Relaxed crystal structures

Sc2InN (P63/mmc), relaxed in r2SCAN:
{"group": "P6_3/mmc", "cell": {"a": 3.267, "c": 14.837}, "sites": [["Sc", "4f", "1/3", "2/3", 0.5808], ["In", "2c", "1/3", "2/3", 0.25], ["N", "2a", 0, 0, 0]]}

Y2InN (P63/mmc), relaxed in r2SCAN:
{"group": "P6_3/mmc", "cell": {"a": 3.535, "c": 15.695}, "sites": [["Y", "4f", "1/3", "2/3", 0.5848], ["In", "2c", "1/3", "2/3", 0.25], ["N", "2a", 0, 0, 0]]}

Mo2InN (P63/mmc), relaxed in r2SCAN:
{"group": "P6_3/mmc", "cell": {"a": 3.267, "c": 13.093}, "sites": [["Mo", "4f", "1/3", "2/3", 0.5711], ["In", "2c", "1/3", "2/3", 0.25], ["N", "2a", 0, 0, 0]]}
